Relaxed structures: Fm-3m InTe(110) on P21/m Pt6Si5(001)

4 cells of InTe(110) on 5 of Pt6Si5(001), with [001] along [100]; the film is strained by +0.4% and −0.4% in the plane and +0.1% along its normal. The learned potential PET-MAD placed the film on the substrate, for up to three pairs of terminations. DFT then relaxed up to 6 Å on each side of the interface, with the rest of the substrate held and the rest of the film rigid, and the same atoms of each slab alone.

The interface (24 In, 60 Pt, 50 Si and 24 Te atoms), relaxed in r2SCAN+rVV10:
158
Lattice="0 6.1741 0 -17.5906 0 0 0 0 40.32" pbc="T T F"
Pt -14.948 4.612 6.731
Pt -11.43 4.612 6.731
Pt -7.912 4.612 6.731
Pt -4.394 4.612 6.731
Pt -0.876 4.612 6.731
Si -14.947 0.788 6.853
Si -11.429 0.788 6.853
Si -7.911 0.788 6.853
Si -4.393 0.788 6.853
Si -0.875 0.788 6.853
Pt -16.708 2.346 6.895
Pt -13.19 2.346 6.895
Pt -9.671 2.346 6.895
Pt -6.153 2.346 6.895
Pt -2.635 2.346 6.895
Si -16.708 4.36 8.269
Si -13.19 4.36 8.269
Si -9.672 4.36 8.269
Si -6.154 4.36 8.269
Si -2.636 4.36 8.269
Si -16.711 1.571 9.104
Si -13.193 1.571 9.104
Si -9.675 1.571 9.104
Si -6.157 1.571 9.104
Si -2.639 1.571 9.104
Pt -14.954 5.979 9.194
Pt -11.436 5.979 9.194
Pt -7.918 5.979 9.194
Pt -4.4 5.979 9.194
Pt -0.882 5.979 9.194
Pt -16.712 4.264 10.703
Pt -13.194 4.264 10.703
Pt -9.675 4.264 10.703
Pt -6.157 4.264 10.703
Pt -2.639 4.264 10.703
Pt -14.954 1.985 10.777
Pt -11.436 1.985 10.777
Pt -7.918 1.985 10.777
Pt -4.399 1.985 10.777
Pt -0.881 1.985 10.777
Si -14.952 5.726 11.625
Si -11.434 5.726 11.625
Si -7.916 5.726 11.625
Si -4.398 5.726 11.625
Si -0.88 5.726 11.625
Si -16.711 2.625 12.483
Si -13.193 2.625 12.483
Si -9.675 2.625 12.483
Si -6.157 2.625 12.483
Si -2.639 2.625 12.483
Pt -16.711 4.956 13.448
Pt -13.193 4.956 13.448
Pt -9.675 4.956 13.448
Pt -6.157 4.956 13.448
Pt -2.639 4.956 13.448
Pt -14.952 1.218 13.497
Pt -11.434 1.218 13.497
Pt -7.916 1.218 13.497
Pt -4.398 1.218 13.497
Pt -0.88 1.218 13.497
Si -14.952 3.55 14.461
Si -11.434 3.55 14.461
Si -7.916 3.55 14.461
Si -4.398 3.55 14.461
Si -0.88 3.55 14.461
Si -16.711 0.448 15.32
Si -13.193 0.448 15.32
Si -9.675 0.448 15.32
Si -6.157 0.448 15.32
Si -2.639 0.448 15.32
Pt -14.951 1.925 16.237
Pt -11.434 1.925 16.236
Pt -7.909 1.902 16.233
Pt -0.887 1.902 16.233
Pt -16.736 4.197 16.154
Pt -13.193 4.225 16.169
Pt -9.65 4.197 16.154
Pt -6.167 4.217 16.175
Pt -2.63 4.218 16.175
Pt -4.398 1.915 16.251
Pt -16.695 0.214 17.737
Pt -9.692 0.214 17.738
Pt -6.149 0.224 17.79
Pt -2.646 0.225 17.79
Pt -13.193 0.272 17.756
Si -4.398 4.493 17.83
Si -14.965 4.558 17.787
Si -11.421 4.557 17.787
Si -7.923 4.558 17.837
Si -0.873 4.557 17.836
Si -7.921 1.827 18.638
Si -0.875 1.826 18.639
Si -14.955 1.81 18.659
Si -11.43 1.811 18.659
Si -4.398 1.773 18.714
Si -13.194 5.387 19.943
Pt -14.887 3.783 20.037
Pt -11.5 3.784 20.038
Si -16.631 5.319 19.998
Si -9.755 5.319 19.999
Si -6.183 5.269 19.996
Si -2.612 5.269 19.995
Pt -4.397 3.73 20.112
Pt -7.978 3.761 20.087
Pt -0.817 3.761 20.086
Pt -16.723 1.445 20.221
Pt -9.663 1.445 20.221
Pt -6.227 1.386 20.335
Pt -2.57 1.386 20.336
Pt -13.193 1.481 20.317
In -8.11 0.94 22.349
In -0.687 0.936 22.345
In -4.399 0.971 22.314
Te -13.186 3.606 22.441
In -13.185 0.432 22.778
Te -8.575 4.118 22.764
Te -0.209 4.117 22.762
Te -4.392 4.161 22.825
Te -15.368 0.789 24.739
Te -11.005 0.791 24.74
In -15.419 3.843 24.683
In -10.954 3.844 24.683
In -6.555 3.978 24.826
In -2.226 3.975 24.826
Te -6.578 0.968 24.887
Te -2.202 0.965 24.89
In -13.185 0.848 26.919
Te -13.185 3.92 26.866
Te -17.558 3.98 26.873
Te -8.812 3.982 26.872
Te -4.389 4.042 26.903
In -8.772 0.885 27.032
In -0.006 0.883 27.031
In -4.389 0.934 27.09
Te -15.383 0.875 29.141
Te -10.986 0.875 29.141
Te -6.588 0.875 29.141
Te -2.19 0.875 29.141
In -15.381 3.963 29.055
In -10.983 3.963 29.055
In -6.586 3.963 29.055
In -2.188 3.963 29.055
Te -17.58 3.953 31.192
Te -13.183 3.953 31.192
Te -8.785 3.953 31.192
Te -4.388 3.953 31.192
In -17.571 0.868 31.548
In -13.173 0.868 31.548
In -8.775 0.868 31.548
In -4.378 0.868 31.548
In -15.382 3.951 33.324
In -10.984 3.951 33.324
In -6.586 3.951 33.324
In -2.189 3.951 33.324
Te -15.377 0.865 33.59
Te -10.979 0.865 33.59
Te -6.582 0.865 33.59
Te -2.184 0.865 33.59

The strained slab of Fm-3m InTe(110) alone (24 In and 24 Te atoms), relaxed in r2SCAN+rVV10:
48
Lattice="0 6.1741 0 -17.5906 0 0 0 0 25.6" pbc="T T F"
Te -17.578 4.014 7.335
Te -13.18 4.015 7.336
Te -8.782 4.015 7.336
Te -4.384 4.014 7.336
In -17.577 0.927 7.562
In -13.18 0.928 7.562
In -8.782 0.928 7.562
In -4.384 0.927 7.562
In -15.379 4.015 9.365
In -10.981 4.015 9.365
In -6.583 4.015 9.365
In -2.185 4.014 9.365
Te -15.379 0.928 9.617
Te -10.981 0.928 9.618
Te -6.583 0.928 9.617
Te -2.186 0.928 9.617
Te -17.576 4.017 11.696
Te -13.179 4.017 11.696
Te -8.781 4.017 11.696
Te -4.383 4.017 11.696
In -17.576 0.929 11.853
In -13.179 0.929 11.853
In -8.781 0.929 11.853
In -4.383 0.929 11.853
In -15.376 4.019 13.829
In -10.978 4.019 13.829
In -6.581 4.019 13.829
In -2.183 4.019 13.829
Te -15.378 0.932 13.915
Te -10.98 0.932 13.915
Te -6.582 0.932 13.915
Te -2.185 0.932 13.915
Te -17.575 4.009 15.967
Te -13.177 4.009 15.967
Te -8.78 4.009 15.967
Te -4.382 4.009 15.967
In -17.565 0.924 16.322
In -13.168 0.924 16.322
In -8.77 0.924 16.322
In -4.372 0.924 16.322
In -15.376 4.007 18.099
In -10.979 4.007 18.099
In -6.581 4.007 18.099
In -2.183 4.007 18.099
Te -15.371 0.921 18.364
Te -10.974 0.921 18.364
Te -6.576 0.921 18.364
Te -2.179 0.921 18.364

The interface (24 In, 60 Pt, 50 Si and 24 Te atoms), relaxed in r2SCAN+rVV10:
158
Lattice="0 6.1741 0 -17.5906 0 0 0 0 40.32" pbc="T T F"
Si -16.707 3.258 6.603
Si -13.189 3.258 6.603
Si -9.671 3.258 6.603
Si -6.152 3.258 6.603
Si -2.634 3.258 6.603
Si -16.707 0.713 7.173
Si -13.189 0.713 7.173
Si -9.671 0.713 7.173
Si -6.153 0.713 7.173
Si -2.635 0.713 7.173
Pt -14.947 4.916 7.188
Pt -11.429 4.916 7.188
Pt -7.911 4.916 7.188
Pt -4.393 4.916 7.188
Pt -0.875 4.916 7.188
Pt -14.954 0.927 8.897
Pt -11.436 0.927 8.897
Pt -7.918 0.927 8.897
Pt -4.4 0.927 8.897
Pt -0.882 0.927 8.897
Pt -16.709 3.326 8.973
Pt -13.191 3.326 8.973
Pt -9.673 3.326 8.973
Pt -6.155 3.326 8.973
Pt -2.637 3.326 8.973
Si -14.949 4.798 9.736
Si -11.431 4.798 9.736
Si -7.913 4.798 9.736
Si -4.395 4.798 9.736
Si -0.877 4.798 9.736
Si -16.71 1.645 10.635
Si -13.191 1.645 10.635
Si -9.673 1.645 10.635
Si -6.155 1.645 10.635
Si -2.637 1.645 10.635
Pt -16.711 4.007 11.624
Pt -13.193 4.007 11.624
Pt -9.675 4.007 11.624
Pt -6.157 4.007 11.624
Pt -2.639 4.007 11.624
Pt -14.952 0.27 11.672
Pt -11.434 0.27 11.672
Pt -7.916 0.27 11.672
Pt -4.398 0.27 11.672
Pt -0.88 0.27 11.672
Si -14.952 2.601 12.637
Si -11.434 2.601 12.637
Si -7.916 2.601 12.637
Si -4.398 2.601 12.637
Si -0.88 2.601 12.637
Si -16.711 5.674 13.496
Si -13.193 5.674 13.496
Si -9.675 5.674 13.496
Si -6.157 5.674 13.496
Si -2.639 5.674 13.496
Pt -16.711 3.282 14.325
Pt -13.193 3.282 14.325
Pt -9.675 3.282 14.325
Pt -6.157 3.282 14.325
Pt -2.639 3.282 14.325
Pt -14.952 0.954 14.4
Pt -11.434 0.954 14.4
Pt -7.916 0.954 14.4
Pt -4.398 0.954 14.4
Pt -0.88 0.954 14.4
Si -7.925 3.568 15.944
Si -4.389 3.568 15.942
Si -14.952 3.591 15.99
Si -11.438 3.579 15.984
Si -0.875 3.579 15.983
Pt -16.711 5.439 15.986
Pt -13.192 5.438 15.986
Pt -9.685 5.431 15.983
Pt -6.157 5.428 15.974
Pt -2.629 5.431 15.982
Si -7.933 0.835 16.767
Si -4.382 0.834 16.767
Si -14.952 0.858 16.805
Si -11.436 0.86 16.803
Si -0.877 0.859 16.801
Pt -7.934 2.746 18.137
Pt -4.381 2.745 18.134
Pt -14.953 2.771 18.233
Pt -11.431 2.775 18.226
Pt -0.883 2.774 18.223
Si -6.158 4.267 18.267
Pt -6.158 0.439 18.437
Si -16.716 4.304 18.369
Si -13.19 4.303 18.369
Si -9.669 4.302 18.385
Si -2.645 4.3 18.38
Pt -16.723 0.445 18.498
Pt -13.183 0.446 18.497
Pt -9.67 0.451 18.478
Pt -2.643 0.45 18.477
Pt -7.851 4.896 20.007
Pt -4.463 4.895 20.002
Pt -14.952 4.983 20.163
Pt -11.409 4.97 20.184
Pt -0.907 4.969 20.183
Si -14.952 1.115 20.305
Si -11.401 1.102 20.322
Si -0.913 1.101 20.323
Si -7.86 1.01 20.362
Si -4.452 1.007 20.358
Pt -6.155 2.574 20.354
Pt -9.635 2.61 20.539
Pt -2.679 2.608 20.53
Pt -16.72 2.626 20.627
Pt -13.182 2.625 20.629
In -9.528 4.91 22.185
In -2.793 4.906 22.179
In -16.696 4.961 22.263
In -13.208 4.96 22.267
Te -8.588 1.726 22.9
Te -3.784 1.761 22.888
Te -17.076 1.625 23.056
Te -12.87 1.624 23.061
In -6.185 1.828 24.883
Te -14.978 4.802 24.875
Te -10.586 4.798 24.95
Te -6.188 4.851 24.876
In -10.615 1.77 25.018
In -1.757 1.761 25.01
In -14.978 1.855 25.042
Te -1.785 4.802 24.953
Te -8.379 1.737 27.044
Te -3.989 1.738 27.045
In -8.289 4.83 27.02
In -4.083 4.83 27.021
Te -17.179 1.713 27.063
Te -12.784 1.709 27.066
In -17.168 4.812 27.17
In -12.789 4.809 27.173
In -14.98 1.73 29.196
In -10.582 1.73 29.196
In -6.184 1.73 29.196
In -1.787 1.73 29.196
Te -14.981 4.817 29.282
Te -10.584 4.817 29.282
Te -6.186 4.817 29.282
Te -1.789 4.817 29.282
Te -17.179 1.72 31.334
Te -12.781 1.72 31.334
Te -8.383 1.72 31.334
Te -3.986 1.72 31.334
In -17.169 4.809 31.689
In -12.771 4.809 31.689
In -8.374 4.809 31.689
In -3.976 4.809 31.689
In -14.98 1.718 33.465
In -10.582 1.718 33.465
In -6.185 1.718 33.465
In -1.787 1.718 33.465
Te -14.975 4.806 33.731
Te -10.578 4.806 33.731
Te -6.18 4.806 33.731
Te -1.782 4.806 33.731

The interface (24 In, 60 Pt, 50 Si and 24 Te atoms), relaxed in r2SCAN+rVV10:
158
Lattice="0 6.1741 0 -17.5906 0 0 0 0 40.32" pbc="T T F"
Si -16.701 4.181 6.644
Si -13.183 4.181 6.644
Si -9.665 4.181 6.644
Si -6.147 4.181 6.644
Si -2.629 4.181 6.644
Pt -14.944 2.641 6.654
Pt -11.425 2.641 6.654
Pt -7.907 2.641 6.654
Pt -4.389 2.641 6.654
Pt -0.871 2.641 6.654
Pt -16.705 0.325 7.08
Pt -13.187 0.325 7.08
Pt -9.669 0.325 7.08
Pt -6.151 0.325 7.08
Pt -2.633 0.325 7.08
Pt -14.951 4.784 8.604
Pt -11.433 4.784 8.604
Pt -7.915 4.784 8.604
Pt -4.397 4.784 8.604
Pt -0.879 4.784 8.604
Si -14.946 0.949 8.651
Si -11.428 0.949 8.651
Si -7.91 0.949 8.651
Si -4.391 0.949 8.651
Si -0.873 0.949 8.651
Pt -16.707 2.506 8.951
Pt -13.189 2.506 8.951
Pt -9.671 2.506 8.951
Pt -6.152 2.506 8.951
Pt -2.634 2.506 8.951
Si -16.71 4.447 10.306
Si -13.192 4.447 10.306
Si -9.674 4.447 10.306
Si -6.156 4.447 10.306
Si -2.638 4.447 10.306
Si -16.711 1.69 11.148
Si -13.193 1.69 11.148
Si -9.675 1.69 11.148
Si -6.157 1.69 11.148
Si -2.639 1.69 11.148
Pt -14.953 5.998 11.111
Pt -11.435 5.998 11.111
Pt -7.917 5.998 11.111
Pt -4.399 5.998 11.111
Pt -0.881 5.998 11.111
Pt -16.711 4.272 12.705
Pt -13.193 4.272 12.705
Pt -9.675 4.272 12.705
Pt -6.157 4.272 12.705
Pt -2.639 4.272 12.705
Pt -14.952 1.943 12.78
Pt -11.434 1.943 12.78
Pt -7.916 1.943 12.78
Pt -4.398 1.943 12.78
Pt -0.88 1.943 12.78
Si -14.952 5.726 13.609
Si -11.434 5.726 13.609
Si -7.916 5.726 13.609
Si -4.398 5.726 13.609
Si -0.88 5.726 13.609
Si -16.711 2.625 14.467
Si -13.193 2.625 14.467
Si -9.675 2.625 14.467
Si -6.157 2.625 14.467
Si -2.639 2.625 14.467
Pt -14.968 1.206 15.448
Pt -11.419 1.19 15.445
Pt -4.413 1.214 15.441
Pt -0.87 1.215 15.438
Pt -16.715 4.966 15.425
Pt -7.921 1.213 15.456
Pt -13.187 4.939 15.466
Pt -9.606 4.926 15.476
Pt -6.207 4.953 15.456
Pt -2.618 4.963 15.454
Si -11.408 3.503 16.41
Si -4.412 3.566 16.376
Si -14.92 3.565 16.463
Si -0.895 3.603 16.488
Si -7.886 3.587 16.59
Si -6.143 0.41 17.34
Si -13.157 0.349 17.37
Si -9.642 0.366 17.372
Si -2.682 0.431 17.357
Si -16.686 0.451 17.354
Pt -11.403 1.764 18.136
Pt -14.871 1.861 18.12
Pt -4.436 1.857 18.109
Pt -0.916 1.874 18.09
Pt -16.651 4.335 18.121
Pt -7.874 1.836 18.151
Pt -12.931 4.232 18.24
Pt -9.872 4.246 18.233
Pt -5.912 4.334 18.233
Pt -2.917 4.314 18.199
Si -0.931 4.115 19.539
Si -7.87 4.234 19.619
Si -14.897 4.203 19.695
Pt -13.277 0.201 20.049
Pt -9.51 0.262 20.016
Pt -16.697 0.416 20
Si -4.327 4.802 20.03
Pt -6.309 0.239 20.12
Si -11.409 4.318 20.086
Pt -2.116 0.048 20.197
Si -4.134 1.299 20.37
Si -11.422 1.724 20.507
Si -14.933 1.922 20.589
Si -7.921 2.02 20.618
Si -0.754 2.004 20.598
Te -4.448 3.23 22.155
In -0.468 5.703 22.391
In -13.694 5.643 22.586
In -9.409 5.706 22.587
In -5.399 6.137 22.729
Te -13.868 2.732 22.95
Te -9.118 2.783 22.903
Te -0.465 2.842 23.038
Te -11.544 5.798 24.608
Te -2.826 6.032 24.645
Te -15.934 5.9 24.653
In -11.524 2.671 24.877
In -2.784 2.927 24.86
Te -7.293 5.959 24.873
In -15.902 2.777 25.032
In -7.121 2.896 24.992
Te -13.739 2.795 27.023
Te -9.341 2.795 27.002
Te -4.945 2.852 27.013
Te -0.579 2.857 27.02
In -0.648 5.944 27.03
In -4.939 5.944 27.062
In -13.812 5.881 27.156
In -9.402 5.879 27.229
In -15.976 2.82 29.177
In -11.579 2.82 29.177
In -7.181 2.82 29.177
In -2.784 2.82 29.177
Te -15.978 5.907 29.264
Te -11.581 5.907 29.264
Te -7.183 5.907 29.264
Te -2.786 5.907 29.264
Te -13.778 2.81 31.315
Te -9.38 2.81 31.315
Te -4.983 2.81 31.315
Te -0.585 2.81 31.315
In -13.768 5.899 31.671
In -9.371 5.899 31.671
In -4.973 5.899 31.671
In -0.576 5.899 31.671
In -15.977 2.808 33.447
In -11.579 2.808 33.447
In -7.182 2.808 33.447
In -2.784 2.808 33.447
Te -15.972 5.896 33.712
Te -11.575 5.896 33.712
Te -7.177 5.896 33.712
Te -2.779 5.896 33.712
